Relaxed structures: P4/nmm SmSF(001) on P63mc ZnO(11-20)

2 cells of SmSF(001) on 1 of ZnO(11-20), with [1-10] along [0001]; the film is strained by +2.4% and −4.9% in the plane and +1.6% along its normal. The learned potential PET-MAD placed the film on the substrate, for up to three pairs of terminations. DFT then relaxed up to 6 Å on each side of the interface, with the rest of the substrate held and the rest of the film rigid, and the same atoms of each slab alone.

The interface (12 F, 28 O, 12 S, 12 Sm and 28 Zn atoms), relaxed in r2SCAN+rVV10:
92
Lattice="5.2019 0 0 0 5.5981 0 0 0 56" pbc="T T F"
O 3.242 0.98 7.367
O 0.642 4.628 7.369
Zn 5.065 0.711 7.612
Zn 2.465 4.895 7.615
Zn 2.601 1.911 8.937
Zn 0 3.692 8.936
O 0.631 1.843 8.988
O 3.232 3.761 8.987
O 3.218 0.95 10.585
Zn 5.193 0.916 10.618
O 0.618 4.651 10.585
Zn 2.592 4.683 10.62
O 0.627 1.866 12.207
Zn 2.603 1.866 12.207
Zn 0.002 3.732 12.207
O 3.228 3.732 12.207
Zn 0.002 0.933 13.823
O 3.228 0.933 13.823
O 0.627 4.665 13.823
Zn 2.603 4.665 13.823
O 0.627 1.866 15.439
Zn 2.603 1.866 15.439
Zn 0.002 3.732 15.439
O 3.228 3.732 15.439
Zn 0.002 0.933 17.055
O 3.228 0.933 17.055
O 0.627 4.665 17.055
Zn 2.603 4.665 17.055
O 0.627 1.866 18.672
Zn 2.603 1.866 18.672
Zn 0.002 3.732 18.672
O 3.228 3.732 18.672
Zn 0.002 0.933 20.288
O 3.228 0.933 20.288
O 0.627 4.665 20.288
Zn 2.603 4.665 20.288
O 0.627 1.866 21.904
Zn 2.603 1.866 21.904
Zn 0.002 3.732 21.904
O 3.228 3.732 21.904
Zn 0.009 0.93 23.525
O 3.238 0.933 23.501
O 0.636 4.665 23.501
Zn 2.61 4.668 23.525
Zn 2.594 1.894 25.081
Zn 5.195 3.705 25.081
O 0.624 1.843 25.155
O 3.225 3.755 25.155
O 3.252 0.966 26.675
O 0.651 4.634 26.675
Zn 0.017 0.887 26.805
Zn 2.618 4.712 26.805
Zn 2.567 2.004 28.155
Zn 5.168 3.596 28.155
O 0.651 1.768 28.43
O 3.252 3.832 28.43
S 3.284 1.285 30.189
S 0.682 4.316 30.189
Sm 0.669 1.428 30.942
Sm 3.27 4.173 30.942
F 4.558 0.006 32.546
F 1.962 2.802 32.515
F 4.563 2.799 32.516
F 1.956 5.594 32.546
Sm 3.258 1.394 34.092
Sm 0.657 4.207 34.092
S 0.657 1.401 34.982
S 3.258 4.2 34.982
S 3.257 1.399 37.016
S 0.657 4.198 37.016
Sm 0.657 1.399 37.911
Sm 3.258 4.198 37.911
F 4.557 0 39.481
F 1.956 2.799 39.481
F 4.558 2.798 39.482
F 1.957 5.597 39.482
Sm 3.258 1.401 41.052
Sm 0.657 4.2 41.052
S 0.657 1.401 41.947
S 3.258 4.2 41.947
S 3.257 1.399 43.98
S 0.657 4.198 43.98
Sm 0.656 1.398 44.814
Sm 3.257 4.197 44.814
F 4.564 0.003 46.348
F 1.963 2.802 46.348
F 4.562 2.798 46.349
F 1.961 5.597 46.349
Sm 3.264 1.4 47.866
Sm 0.663 4.199 47.866
S 0.664 1.403 48.826
S 3.265 4.202 48.826

The strained slab of P4/nmm SmSF(001) alone (12 F, 12 S and 12 Sm atoms), relaxed in r2SCAN+rVV10:
36
Lattice="5.2019 0 0 0 5.5981 0 0 0 32" pbc="T T F"
S 3.23 1.402 6.5
S 0.629 4.201 6.501
Sm 0.629 1.402 7.489
Sm 3.23 4.201 7.489
F 1.929 0.003 9.052
F 4.53 0.003 9.052
F 1.929 2.802 9.052
F 4.53 2.802 9.052
Sm 3.23 1.402 10.616
Sm 0.629 4.201 10.616
S 0.629 1.402 11.506
S 3.23 4.201 11.506
S 3.229 1.4 13.539
S 0.628 4.199 13.539
Sm 0.628 1.4 14.435
Sm 3.229 4.199 14.435
F 1.928 0 16.006
F 4.529 0.001 16.005
F 1.928 2.8 16.005
F 4.529 2.799 16.006
Sm 3.229 1.402 17.576
Sm 0.628 4.201 17.576
S 0.629 1.402 18.471
S 3.23 4.201 18.471
S 3.229 1.4 20.504
S 0.628 4.199 20.504
Sm 0.628 1.399 21.338
Sm 3.229 4.198 21.338
F 1.933 0 22.873
F 4.536 0.004 22.872
F 1.935 2.803 22.872
F 4.534 2.799 22.873
Sm 3.236 1.401 24.39
Sm 0.635 4.2 24.39
S 0.636 1.404 25.349
S 3.237 4.203 25.349
